Relaxed point defects in SiO2 (P3121)

Each is one defect in a periodic cell, named by the atoms that it adds and removes. Nearby atoms may have rearranged, and its site needn't be the most stable one. Unless it was free, the lattice is the bulk crystal's, which may come from another functional.

One interstitial H atom (HO48Si24, charge +1), loosely relaxed in r2SCAN:
73
Lattice="-4.9243 -8.5292 0 -9.8486 0 0 0 0 -10.8394" pbc="T T T"
Si -8.485 -6.289 -10.832
Si -10.835 -1.924 -10.817
O -6.669 -0.696 -10.184
O -4.122 -5.05 -10.096
O -9.04 -4.945 -10.147
O -1.251 -0.465 -10.065
H -4.802 -8.195 -9.915
O -13.722 -7.701 -9.833
O -8.314 -7.452 -9.721
O -5.952 -3.172 -9.729
O -10.78 -3.046 -9.671
Si -7.365 -8.518 -8.994
Si -9.953 -4.261 -9.007
Si -5.068 -4.301 -9.003
Si -7.601 -0.126 -9.025
O -3.299 -1.253 -8.506
O -11.007 -5.315 -8.4
O -6.053 -5.391 -8.345
O -8.512 -1.218 -8.309
O -11.712 -7.759 -8.001
O -4.112 -3.662 -7.877
O -6.568 -7.876 -7.754
O -9.01 -3.726 -7.807
Si -11.073 -6.46 -7.268
Si -3.531 -2.286 -7.27
Si -6.121 -6.454 -7.125
Si -8.52 -2.351 -7.129
O -9.599 -6.771 -6.689
O -7.028 -2.529 -6.552
O -4.661 -6.645 -6.483
O -2.129 -2.574 -6.534
O -4.583 -1.653 -6.214
O -12.01 -6.001 -6.046
O -7.18 -5.966 -6.017
O -9.519 -1.865 -5.963
Si -8.661 -6.282 -5.454
Si -5.99 -1.917 -5.464
Si -11.008 -2.037 -5.355
Si -3.601 -6.195 -5.349
O -6.571 -0.522 -4.892
O -9.265 -4.956 -4.767
O -1.688 -0.616 -4.803
O -4.033 -4.794 -4.687
O -8.583 -7.445 -4.337
O -13.368 -7.338 -4.209
O -5.824 -2.943 -4.227
O -10.998 -3.101 -4.133
Si -12.409 -8.517 -3.666
Si -7.573 -8.507 -3.671
Si -4.984 -4.143 -3.558
Si -10.072 -4.284 -3.54
O -8.381 -1.188 -3.063
O -6.008 -5.261 -2.994
O -3.526 -1.129 -2.967
O -11.002 -5.366 -2.774
O -11.458 -7.954 -2.48
O -6.657 -7.791 -2.547
O -9.024 -3.677 -2.462
O -4.072 -3.603 -2.325
Si -6.117 -6.43 -1.897
Si -8.45 -2.288 -1.885
Si -10.979 -6.608 -1.742
Si -3.572 -2.176 -1.747
O -4.643 -6.736 -1.276
O -6.996 -2.536 -1.23
O -9.508 -6.815 -1.128
O -2.121 -2.295 -1.045
O -7.055 -5.97 -0.666
O -9.415 -1.725 -0.701
O -4.595 -1.665 -0.605
O -11.998 -6.302 -0.495
Si -3.682 -6.341 -0.069
Si -6.048 -2.032 -0.027

One interstitial H atom (HO48Si24, charge -1), loosely relaxed in r2SCAN:
73
Lattice="-4.9243 -8.5292 0 -9.8486 0 0 0 0 -10.8394" pbc="T T T"
Si -8.614 -6.265 -10.805
O -6.718 -0.755 -10.323
O -4.156 -4.832 -10.196
O -1.702 -0.655 -10.244
O -9.137 -4.909 -10.121
O -13.544 -7.375 -9.762
O -8.434 -7.39 -9.665
H -11.24 -7.221 -9.708
O -11.002 -3.145 -9.666
O -6.076 -3.187 -9.641
Si -12.233 -8.239 -9.165
Si -5.09 -4.282 -9.005
Si -10.014 -4.211 -8.953
Si -2.59 -0.026 -9.05
O -8.33 -0.943 -8.458
O -5.98 -5.461 -8.359
O -3.552 -1.15 -8.403
O -10.91 -5.276 -8.148
O -6.557 -7.977 -7.88
O -9.021 -3.461 -7.939
O -4.167 -3.638 -7.84
O -11.631 -7.877 -7.617
Si -8.478 -2.048 -7.34
Si -6.008 -6.608 -7.223
Si -3.613 -2.255 -7.225
Si -10.995 -6.506 -7.097
O -9.495 -6.791 -6.554
O -4.539 -6.814 -6.595
O -2.136 -2.477 -6.616
O -7.073 -2.409 -6.597
O -9.528 -1.627 -6.146
O -7.002 -6.148 -6.027
O -4.586 -1.744 -6.037
O -11.95 -5.987 -5.879
Si -10.945 -1.98 -5.478
Si -13.449 -6.305 -5.38
Si -8.477 -6.321 -5.402
Si -6.07 -1.963 -5.429
O -8.964 -4.919 -4.776
O -4.22 -4.944 -4.778
O -1.674 -0.66 -4.743
O -6.562 -0.603 -4.717
O -10.839 -3.146 -4.36
O -6.023 -3.111 -4.285
O -13.434 -7.435 -4.22
O -8.478 -7.436 -4.232
Si -9.969 -4.31 -3.669
Si -5.143 -4.288 -3.632
Si -2.624 -0.053 -3.586
Si -7.546 -0.029 -3.575
O -10.92 -5.457 -3.055
O -6.142 -5.393 -3.008
O -8.453 -1.207 -2.951
O -3.564 -1.195 -2.945
O -9.097 -3.705 -2.458
O -4.167 -3.704 -2.48
O -11.57 -7.914 -2.404
O -6.644 -7.92 -2.422
Si -11.062 -6.5 -1.818
Si -6.173 -6.495 -1.819
Si -8.533 -2.347 -1.802
Si -3.637 -2.341 -1.799
O -4.701 -6.659 -1.218
O -7.074 -2.681 -1.207
O -2.16 -2.559 -1.19
O -9.624 -6.74 -1.132
O -12.126 -5.896 -0.775
O -7.179 -5.996 -0.661
O -9.547 -1.854 -0.646
O -4.639 -1.901 -0.621
Si -3.68 -6.223 -0.036
Si -11.015 -2.051 -0.013
Si -6.13 -2.11 -0.009

One interstitial H atom (HO108Si54, atomic moments summing to 0.5 μB), relaxed in r2SCAN:
163
Lattice="7.3865 -4.2646 -10.8394 0 8.5292 -10.8394 7.3865 4.2646 10.8394" pbc="T T T"
O 5.709 4.881 -18.707
O 7.694 2.507 -16.897
Si 6.233 2.268 -16.26
O 5.701 3.65 -15.622
O 6.301 1.152 -15.092
O 3.838 5.414 -15.086
O 8.747 5.407 -15.076
Si 7.232 0.001 -14.453
Si 4.771 4.263 -14.451
Si 9.694 4.261 -14.451
O 8.764 3.11 -13.811
O 8.166 0.612 -13.283
O 5.71 4.875 -13.287
O 10.637 4.874 -13.29
Si 11.163 6.258 -12.651
Si 8.695 1.994 -12.643
Si 6.23 6.257 -12.638
O 7.68 -2.499 -12.01
O 5.231 1.759 -12.004
O 10.156 1.759 -12.003
O 2.769 6 -12.009
O 7.694 6.022 -12.004
O 12.624 6.027 -12.01
O 7.695 2.497 -11.477
O 5.226 6.742 -11.467
O 10.162 6.756 -11.484
Si 6.233 2.26 -10.838
Si 3.763 6.496 -10.835
Si 8.702 6.521 -10.843
O 8.167 -0.608 -10.203
O 5.708 3.643 -10.198
O 10.631 3.649 -10.202
O 3.219 7.864 -10.186
O 8.189 7.909 -10.207
O 13.092 7.915 -10.204
O 6.297 1.146 -9.667
O 3.824 5.384 -9.667
O 8.763 5.409 -9.672
Si 7.235 0 -9.031
Si 4.774 4.251 -9.027
Si 9.699 4.262 -9.032
Si 2.308 8.538 -9.033
Si 7.259 8.524 -9.039
Si 12.159 8.531 -9.035
O 6.304 -1.15 -8.39
O 3.845 3.103 -8.384
O 8.764 3.114 -8.392
O 1.355 7.408 -8.385
O 6.31 7.384 -8.406
O 11.225 7.383 -8.394
O 3.244 0.607 -7.858
O 8.172 0.613 -7.865
O 0.788 4.894 -7.873
O 5.71 4.882 -7.87
O 10.635 4.88 -7.868
O 8.188 9.136 -7.865
O 3.224 9.153 -7.846
Si 6.235 -2.267 -7.223
Si 3.775 1.988 -7.217
Si 8.701 1.996 -7.226
Si 1.306 6.279 -7.23
Si 6.237 6.268 -7.236
Si 11.159 6.264 -7.228
O 7.695 -2.502 -6.578
O 5.237 1.752 -6.581
O 10.163 1.763 -6.588
O 2.77 6.043 -6.597
O 7.696 6.03 -6.592
O 12.62 6.028 -6.587
O 5.234 -1.764 -6.056
O 2.776 2.496 -6.052
O 7.701 2.494 -6.057
O 12.623 2.51 -6.051
O 5.233 6.779 -6.076
O 10.158 6.766 -6.062
O 10.154 -1.772 -6.023
Si 3.774 -1.998 -5.414
Si 8.686 -2.004 -5.401
Si 1.315 2.266 -5.411
Si 6.239 2.265 -5.419
Si 11.16 2.268 -5.418
Si 3.773 6.543 -5.432
Si 8.695 6.531 -5.424
O 3.248 -0.615 -4.774
O 8.155 -0.62 -4.766
O 0.786 3.65 -4.776
O 10.628 3.65 -4.781
O 5.72 3.659 -4.797
O 3.24 7.921 -4.786
O 8.163 7.913 -4.785
O 11.222 1.147 -4.254
O 3.848 5.424 -4.267
O 8.761 5.415 -4.255
O 1.379 1.149 -4.242
O 6.296 1.154 -4.246
O 6.296 9.676 -4.25
Si 2.314 0 -3.605
Si 7.224 0.003 -3.601
Si 12.156 -0.003 -3.618
Si 4.781 4.272 -3.634
Si 9.694 4.266 -3.615
Si 7.23 8.525 -3.615
O 11.224 -1.152 -2.977
O 6.289 -1.143 -2.955
O 3.844 3.113 -3.021
O 8.758 3.119 -2.978
O 13.676 3.121 -2.979
O 6.296 7.378 -2.973
O 11.223 7.379 -2.971
O 13.09 0.616 -2.452
O 5.705 4.878 -2.453
O 3.251 0.617 -2.438
O 8.158 0.622 -2.437
O 10.628 4.879 -2.447
O 8.166 9.139 -2.449
Si 3.77 2.02 -1.835
Si 8.687 2.009 -1.805
Si 13.609 2.002 -1.813
Si 6.232 6.259 -1.807
Si 11.156 6.261 -1.805
Si 8.696 10.519 -1.806
O 5.235 1.799 -1.19
O 10.146 1.766 -1.162
O 7.692 6.024 -1.164
O 2.739 2.563 -0.713
O 7.687 2.53 -0.648
O 12.609 2.503 -0.647
O 5.232 6.757 -0.638
O 10.155 6.763 -0.639
O 7.698 11.027 -0.64
Si 1.306 2.284 -0.025
Si 6.23 2.28 -0.003
Si 11.151 2.267 0.001
Si 3.77 6.527 0.003
Si 8.693 6.528 0.002
Si 6.235 10.796 -0.002
O 10.627 3.65 0.642
O 8.167 7.914 0.639
O 5.691 3.645 0.665
H 4.058 1.471 0.883
O 1.403 1.162 1.136
O 6.349 1.154 1.151
O 11.224 1.15 1.168
O 3.832 5.418 1.177
O 8.761 5.414 1.173
O 6.299 9.681 1.166
Si 4.765 4.277 1.831
Si 9.694 4.264 1.811
Si 7.237 8.536 1.806
O 8.761 3.113 2.449
O 3.819 3.163 2.512
O 6.305 7.392 2.457
O 5.716 4.893 2.981
Si 3.76 2.005 3.639
Si 8.7 1.995 3.615
Si 6.24 6.275 3.623
O 5.229 1.754 4.256
O 10.16 1.765 4.258
O 7.699 6.031 4.262
O 7.693 2.492 4.779
Si 6.232 2.261 5.42
O 5.704 3.646 6.055
O 8.77 3.113 7.872
